Relaxed structures from a DFT study of gaseous ZnMe(OEt); name: ethoxo(methyl)zinc

They can include metastable forms and fragments. An ion may have rearranged or come apart. Learned potentials proposed many of the starting structures.

The neutral form of ZnMe(OEt) (3 C, 8 H, 1 O and 1 Zn atoms, singlet), relaxed in ωB97X-D3(BJ):
13
pbc="F F F"
Zn -0.111 -1.169 -0.408
C -1.704 -2.25 -0.453
H -1.475 -3.3 -0.215
H -2.442 -1.889 0.282
H -2.175 -2.22 -1.448
C 0.366 1.696 0.59
C 1.613 1.059 -0.015
O 1.427 -0.276 -0.412
H 0.037 1.137 1.484
H 0.549 2.739 0.897
H -0.462 1.706 -0.141
H 2.436 1.105 0.725
H 1.94 1.662 -0.885

The cation of ZnMe(OEt) (3 C, 8 H, 1 O and 1 Zn atoms, charge +1, doublet), relaxed in ωB97X-D3(BJ):
13
pbc="F F F"
Zn -0.204 -1.237 -0.489
C -1.755 -2.358 -0.46
H -1.513 -3.299 0.054
H -2.57 -1.846 0.073
H -2.067 -2.572 -1.493
C 0.384 1.759 0.655
C 1.566 1.118 -0.029
O 1.397 -0.134 -0.54
H 0.062 1.165 1.526
H 0.653 2.761 1.02
H -0.46 1.878 -0.045
H 2.497 1.048 0.6
H 2.009 1.717 -0.872

The anion of ZnMe(OEt) (3 C, 8 H, 1 O and 1 Zn atoms, charge -1, doublet), relaxed in ωB97X-D3(BJ):
13
pbc="F F F"
Zn -0.183 -1.484 0.229
C -1.641 -2.643 -0.572
H -1.322 -3.698 -0.646
H -2.548 -2.615 0.061
H -1.915 -2.287 -1.584
C 0.615 2.175 0.693
C 1.315 1.027 -0.045
O 0.417 0.125 -0.592
H 0.031 1.777 1.54
H 1.34 2.914 1.084
H -0.084 2.693 0.014
H 2.025 0.546 0.666
H 1.95 1.473 -0.848
